Relaxed surfaces of Ti3Sc3Hf6AsTe23 (P31m)

Miller indices refer to the conventional cell with roughly a = 13.7 Å, c = 6.8 Å. A slab's termination, or an adsorbate's site, needn't be the most stable one. Unless it was free, the lattice is the bulk crystal's, which may come from another functional.

A (0001) slab with OH added as an adsorbate (2 As, 1 H, 12 Hf, 1 O, 6 Sc, 46 Te and 6 Ti atoms), relaxed in r2SCAN with the first 48 atoms held:
74
Lattice="13.684 0 0 -6.842 11.8507 0 0 0 25.3097" pbc="T T F"
Te 7.96 1.984 6.226
Te 4.58 3.965 6.226
Te 1.144 5.949 6.226
Te 7.986 5.901 6.226
Te -2.262 7.886 6.226
Te 1.118 9.866 6.226
Te 4.439 0 6.27
Te 11.487 0 6.274
Te 1.098 1.902 6.274
Te -2.219 3.844 6.27
Te 4.623 8.007 6.27
Te -5.744 9.948 6.274
Ti 2.138 0 8.022
Sc 9.138 0 7.983
Ti -1.069 1.852 8.022
Hf 5.663 1.966 7.99
Sc 2.273 3.937 7.983
Hf 9.15 3.921 7.99
Hf -1.129 5.887 7.99
Hf 5.713 5.964 7.99
Sc -4.569 7.914 7.983
Hf 2.308 7.93 7.99
Hf -1.179 9.885 7.99
Ti 5.773 9.999 8.022
As 0 0 9.368
Te 6.814 0 9.75
Te 3.353 1.888 9.711
Te 10.373 1.96 9.711
Te -0.041 3.847 9.711
Te 6.842 3.95 9.748
Te -3.407 5.901 9.75
Te 3.435 5.95 9.75
Te 0 7.9 9.748
Te 6.801 8.003 9.711
Te 3.531 9.891 9.711
Te -3.489 9.963 9.711
Te 4.444 0 13.101
Te 11.489 0 13.094
Te 1.097 1.901 13.094
Te 7.966 1.981 13.06
Te -2.222 3.848 13.101
Te 4.575 3.962 13.06
Te 1.143 5.943 13.06
Te 7.985 5.908 13.06
Te -2.267 7.889 13.06
Te 4.62 8.002 13.101
Te 1.124 9.87 13.06
Te -5.745 9.95 13.094
Ti 2.288 -0.001 14.765
Sc 9.133 0 14.817
Ti -1.144 1.981 14.765
Hf 5.68 1.976 14.831
Sc 2.277 3.942 14.812
Hf 9.136 3.93 14.833
Hf -1.13 5.907 14.831
Hf 5.713 5.949 14.831
Sc -4.566 7.909 14.816
Hf 2.296 7.923 14.831
Hf -1.164 9.876 14.832
Ti 5.69 9.858 14.78
As 6.823 11.821 16.063
Te 3.331 1.867 16.537
Te 10.41 1.946 16.535
Te -0.048 3.818 16.537
Te 6.792 8.031 16.542
Te 3.559 9.898 16.543
Te -3.52 9.988 16.535
Te 6.815 0 16.585
Te 6.843 3.951 16.597
Te -3.408 5.902 16.585
Te 3.434 5.948 16.584
Te 0 7.902 16.597
O 6.787 11.753 17.852
H 0.376 0.691 18.204

A (0001) slab with OH added as an adsorbate (2 As, 1 H, 12 Hf, 1 O, 6 Sc, 46 Te and 6 Ti atoms), relaxed in r2SCAN with the first 48 atoms held:
74
Lattice="13.684 0 0 -6.842 11.8507 0 0 0 25.3097" pbc="T T F"
Te 7.96 1.984 6.226
Te 4.58 3.965 6.226
Te 1.144 5.949 6.226
Te 7.986 5.901 6.226
Te -2.262 7.886 6.226
Te 1.118 9.866 6.226
Te 4.439 0 6.27
Te 11.487 0 6.274
Te 1.098 1.902 6.274
Te -2.219 3.844 6.27
Te 4.623 8.007 6.27
Te -5.744 9.948 6.274
Ti 2.138 0 8.022
Sc 9.138 0 7.983
Ti -1.069 1.852 8.022
Hf 5.663 1.966 7.99
Sc 2.273 3.937 7.983
Hf 9.15 3.921 7.99
Hf -1.129 5.887 7.99
Hf 5.713 5.964 7.99
Sc -4.569 7.914 7.983
Hf 2.308 7.93 7.99
Hf -1.179 9.885 7.99
Ti 5.773 9.999 8.022
As 0 0 9.368
Te 6.814 0 9.75
Te 3.353 1.888 9.711
Te 10.373 1.96 9.711
Te -0.041 3.847 9.711
Te 6.842 3.95 9.748
Te -3.407 5.901 9.75
Te 3.435 5.95 9.75
Te 0 7.9 9.748
Te 6.801 8.003 9.711
Te 3.531 9.891 9.711
Te -3.489 9.963 9.711
Te 4.444 0 13.101
Te 11.489 0 13.094
Te 1.097 1.901 13.094
Te 7.966 1.981 13.06
Te -2.222 3.848 13.101
Te 4.575 3.962 13.06
Te 1.143 5.943 13.06
Te 7.985 5.908 13.06
Te -2.267 7.889 13.06
Te 4.62 8.002 13.101
Te 1.124 9.87 13.06
Te -5.745 9.95 13.094
Hf 5.688 1.934 14.801
Ti -0.918 2.431 14.781
Sc 2.33 3.947 14.814
Hf 9.119 3.946 14.784
Hf 5.724 5.883 14.833
Hf -1.122 6.002 14.822
Sc -4.558 7.925 14.811
Hf 2.261 7.898 14.796
Ti 5.689 9.607 14.824
Hf -1.159 9.919 14.791
Sc 2.262 11.816 14.833
Ti -4.584 11.819 14.975
As 12.342 0.17 15.539
O -5.765 11.77 16.37
Te 3.489 1.958 16.561
Te 10.391 1.976 16.584
Te 6.901 3.934 16.597
Te 0.043 3.996 16.647
Te -3.401 5.896 16.574
Te 3.462 5.925 16.582
Te 0.023 7.907 16.601
Te 6.817 7.952 16.59
Te 3.424 9.748 16.591
Te -3.337 9.857 16.571
Te -0.018 11.843 16.593
H -5.663 11.686 17.323

A (0001) slab with OH added as an adsorbate (2 As, 1 H, 12 Hf, 1 O, 6 Sc, 46 Te and 6 Ti atoms), relaxed in r2SCAN with the first 48 atoms held:
74
Lattice="13.684 0 0 -6.842 11.8507 0 0 0 25.3097" pbc="T T F"
Te 7.96 1.984 6.226
Te 4.58 3.965 6.226
Te 1.144 5.949 6.226
Te 7.986 5.901 6.226
Te -2.262 7.886 6.226
Te 1.118 9.866 6.226
Te 4.439 0 6.27
Te 11.487 0 6.274
Te 1.098 1.902 6.274
Te -2.219 3.844 6.27
Te 4.623 8.007 6.27
Te -5.744 9.948 6.274
Ti 2.138 0 8.022
Sc 9.138 0 7.983
Ti -1.069 1.852 8.022
Hf 5.663 1.966 7.99
Sc 2.273 3.937 7.983
Hf 9.15 3.921 7.99
Hf -1.129 5.887 7.99
Hf 5.713 5.964 7.99
Sc -4.569 7.914 7.983
Hf 2.308 7.93 7.99
Hf -1.179 9.885 7.99
Ti 5.773 9.999 8.022
As 0 0 9.368
Te 6.814 0 9.75
Te 3.353 1.888 9.711
Te 10.373 1.96 9.711
Te -0.041 3.847 9.711
Te 6.842 3.95 9.748
Te -3.407 5.901 9.75
Te 3.435 5.95 9.75
Te 0 7.9 9.748
Te 6.801 8.003 9.711
Te 3.531 9.891 9.711
Te -3.489 9.963 9.711
Te 4.444 0 13.101
Te 11.489 0 13.094
Te 1.097 1.901 13.094
Te 7.966 1.981 13.06
Te -2.222 3.848 13.101
Te 4.575 3.962 13.06
Te 1.143 5.943 13.06
Te 7.985 5.908 13.06
Te -2.267 7.889 13.06
Te 4.62 8.002 13.101
Te 1.124 9.87 13.06
Te -5.745 9.95 13.094
Ti -4.795 11.844 14.628
Sc 9.137 0.019 14.815
Ti -1.13 2.004 14.793
Hf 9.125 3.905 14.811
Hf -1.106 5.896 14.813
Hf 5.719 5.952 14.82
Sc 9.104 7.843 14.801
Hf 2.287 7.898 14.815
Ti 5.667 9.838 14.798
Hf -1.12 9.922 14.759
Hf 5.6 2.023 14.855
Sc 2.401 3.867 14.886
O 3.708 2.366 15.723
As 6.687 11.803 16.09
Te 10.376 1.974 16.536
Te 0.026 3.824 16.536
Te 6.791 7.992 16.541
Te 3.497 9.884 16.526
Te 6.741 0.043 16.586
H 3.492 1.988 16.591
Te 6.855 3.964 16.599
Te -3.377 5.884 16.578
Te 3.434 5.958 16.595
Te -0.007 7.917 16.589
Te -3.292 9.543 16.807
Te -4.836 11.822 17.491

A (0001) slab with CO added as an adsorbate (2 As, 1 C, 12 Hf, 1 O, 6 Sc, 46 Te and 6 Ti atoms), relaxed in r2SCAN with the first 48 atoms held:
74
Lattice="13.684 0 0 -6.842 11.8507 0 0 0 25.3097" pbc="T T F"
Te 7.96 1.984 6.226
Te 4.58 3.965 6.226
Te 1.144 5.949 6.226
Te 7.986 5.901 6.226
Te -2.262 7.886 6.226
Te 1.118 9.866 6.226
Te 4.439 0 6.27
Te 11.487 0 6.274
Te 1.098 1.902 6.274
Te -2.219 3.844 6.27
Te 4.623 8.007 6.27
Te -5.744 9.948 6.274
Ti 2.138 0 8.022
Sc 9.138 0 7.983
Ti -1.069 1.852 8.022
Hf 5.663 1.966 7.99
Sc 2.273 3.937 7.983
Hf 9.15 3.921 7.99
Hf -1.129 5.887 7.99
Hf 5.713 5.964 7.99
Sc -4.569 7.914 7.983
Hf 2.308 7.93 7.99
Hf -1.179 9.885 7.99
Ti 5.773 9.999 8.022
As 0 0 9.368
Te 6.814 0 9.75
Te 3.353 1.888 9.711
Te 10.373 1.96 9.711
Te -0.041 3.847 9.711
Te 6.842 3.95 9.748
Te -3.407 5.901 9.75
Te 3.435 5.95 9.75
Te 0 7.9 9.748
Te 6.801 8.003 9.711
Te 3.531 9.891 9.711
Te -3.489 9.963 9.711
Te 4.444 0 13.101
Te 11.489 0 13.094
Te 1.097 1.901 13.094
Te 7.966 1.981 13.06
Te -2.222 3.848 13.101
Te 4.575 3.962 13.06
Te 1.143 5.943 13.06
Te 7.985 5.908 13.06
Te -2.267 7.889 13.06
Te 4.62 8.002 13.101
Te 1.124 9.87 13.06
Te -5.745 9.95 13.094
Ti 2.373 0 14.766
Sc 9.144 0 14.809
Hf 5.697 1.979 14.827
Ti -1.187 2.056 14.767
Sc 2.27 3.932 14.809
Hf 9.122 3.944 14.827
Hf -1.135 5.923 14.827
Hf 5.707 5.928 14.827
Sc -4.572 7.919 14.809
Hf 2.28 7.907 14.827
Ti 5.656 9.796 14.767
Hf -1.146 9.872 14.827
As -0.001 0.001 15.969
Te 3.365 1.88 16.536
Te 10.373 1.974 16.536
Te -0.054 3.854 16.537
Te 6.788 7.996 16.537
Te 3.531 9.877 16.536
Te -3.478 9.971 16.537
Te 6.827 0 16.58
Te 6.842 3.95 16.603
Te -3.413 5.912 16.58
Te 3.428 5.939 16.58
Te 0 7.9 16.603
C 6.846 11.835 17.803
O 6.853 11.818 18.944

A (0001) slab with CO added as an adsorbate (2 As, 1 C, 12 Hf, 1 O, 6 Sc, 46 Te and 6 Ti atoms), relaxed in r2SCAN with the first 48 atoms held:
74
Lattice="13.684 0 0 -6.842 11.8507 0 0 0 25.3097" pbc="T T F"
Te 7.96 1.984 6.226
Te 4.58 3.965 6.226
Te 1.144 5.949 6.226
Te 7.986 5.901 6.226
Te -2.262 7.886 6.226
Te 1.118 9.866 6.226
Te 4.439 0 6.27
Te 11.487 0 6.274
Te 1.098 1.902 6.274
Te -2.219 3.844 6.27
Te 4.623 8.007 6.27
Te -5.744 9.948 6.274
Ti 2.138 0 8.022
Sc 9.138 0 7.983
Ti -1.069 1.852 8.022
Hf 5.663 1.966 7.99
Sc 2.273 3.937 7.983
Hf 9.15 3.921 7.99
Hf -1.129 5.887 7.99
Hf 5.713 5.964 7.99
Sc -4.569 7.914 7.983
Hf 2.308 7.93 7.99
Hf -1.179 9.885 7.99
Ti 5.773 9.999 8.022
As 0 0 9.368
Te 6.814 0 9.75
Te 3.353 1.888 9.711
Te 10.373 1.96 9.711
Te -0.041 3.847 9.711
Te 6.842 3.95 9.748
Te -3.407 5.901 9.75
Te 3.435 5.95 9.75
Te 0 7.9 9.748
Te 6.801 8.003 9.711
Te 3.531 9.891 9.711
Te -3.489 9.963 9.711
Te 4.444 0 13.101
Te 11.489 0 13.094
Te 1.097 1.901 13.094
Te 7.966 1.981 13.06
Te -2.222 3.848 13.101
Te 4.575 3.962 13.06
Te 1.143 5.943 13.06
Te 7.985 5.908 13.06
Te -2.267 7.889 13.06
Te 4.62 8.002 13.101
Te 1.124 9.87 13.06
Te -5.745 9.95 13.094
Sc 9.115 0 14.825
Hf 5.684 1.93 14.794
Ti -1.093 2.336 14.849
Hf 9.121 3.947 14.824
Sc 2.283 3.952 14.807
Hf 5.714 5.865 14.832
Hf -1.128 5.986 14.832
Sc -4.559 7.899 14.807
Hf 2.279 7.904 14.824
Ti 5.749 9.515 14.849
Hf -1.159 9.921 14.794
Ti 2.138 0 14.901
As 13.01 0 15.345
Te 10.375 1.996 16.537
Te 3.533 9.855 16.537
Te 6.823 0 16.594
Te 3.445 1.982 16.56
Te 6.866 3.916 16.606
Te -0.008 3.955 16.629
Te -3.4 5.923 16.582
Te 3.442 5.928 16.582
Te 0.024 7.934 16.606
Te 6.834 7.896 16.629
Te -3.396 9.869 16.561
C 1.517 -0.001 16.916
O 1.07 -0.001 17.974

A (0001) slab (2 As, 12 Hf, 6 Sc, 46 Te and 6 Ti atoms), relaxed in r2SCAN with the first 48 atoms held:
72
Lattice="13.684 0 0 -6.842 11.8507 0 0 0 25.3097" pbc="T T F"
Te 7.96 1.984 6.226
Te 4.58 3.965 6.226
Te 1.144 5.949 6.226
Te 7.986 5.901 6.226
Te -2.262 7.886 6.226
Te 1.118 9.866 6.226
Te 4.439 0 6.27
Te 11.487 0 6.274
Te 1.098 1.902 6.274
Te -2.219 3.844 6.27
Te 4.623 8.007 6.27
Te -5.744 9.948 6.274
Ti 2.138 0 8.022
Sc 9.138 0 7.983
Ti -1.069 1.852 8.022
Hf 5.663 1.966 7.99
Sc 2.273 3.937 7.983
Hf 9.15 3.921 7.99
Hf -1.129 5.887 7.99
Hf 5.713 5.964 7.99
Sc -4.569 7.914 7.983
Hf 2.308 7.93 7.99
Hf -1.179 9.885 7.99
Ti 5.773 9.999 8.022
As 0 0 9.368
Te 6.814 0 9.75
Te 3.353 1.888 9.711
Te 10.373 1.96 9.711
Te -0.041 3.847 9.711
Te 6.842 3.95 9.748
Te -3.407 5.901 9.75
Te 3.435 5.95 9.75
Te 0 7.9 9.748
Te 6.801 8.003 9.711
Te 3.531 9.891 9.711
Te -3.489 9.963 9.711
Te 4.444 0 13.101
Te 11.489 0 13.094
Te 1.097 1.901 13.094
Te 7.966 1.981 13.06
Te -2.222 3.848 13.101
Te 4.575 3.962 13.06
Te 1.143 5.943 13.06
Te 7.985 5.908 13.06
Te -2.267 7.889 13.06
Te 4.62 8.002 13.101
Te 1.124 9.87 13.06
Te -5.745 9.95 13.094
Ti 2.19 0 14.824
Sc 9.134 0 14.819
Ti -1.096 1.898 14.824
Hf 5.67 1.97 14.825
Sc 2.275 3.94 14.819
Hf 9.143 3.926 14.825
Hf -1.129 5.895 14.825
Hf 5.713 5.955 14.825
Sc -4.567 7.91 14.819
Hf 2.301 7.925 14.825
Hf -1.172 9.881 14.825
Ti 5.747 9.954 14.824
As -0.001 0.001 16.079
Te 3.355 1.883 16.536
Te 10.375 1.964 16.536
Te -0.047 3.847 16.536
Te 6.795 8.003 16.536
Te 3.534 9.886 16.536
Te -3.487 9.968 16.536
Te 6.814 0 16.585
Te 6.842 3.95 16.588
Te -3.407 5.902 16.585
Te 3.435 5.949 16.585
Te 0 7.9 16.588
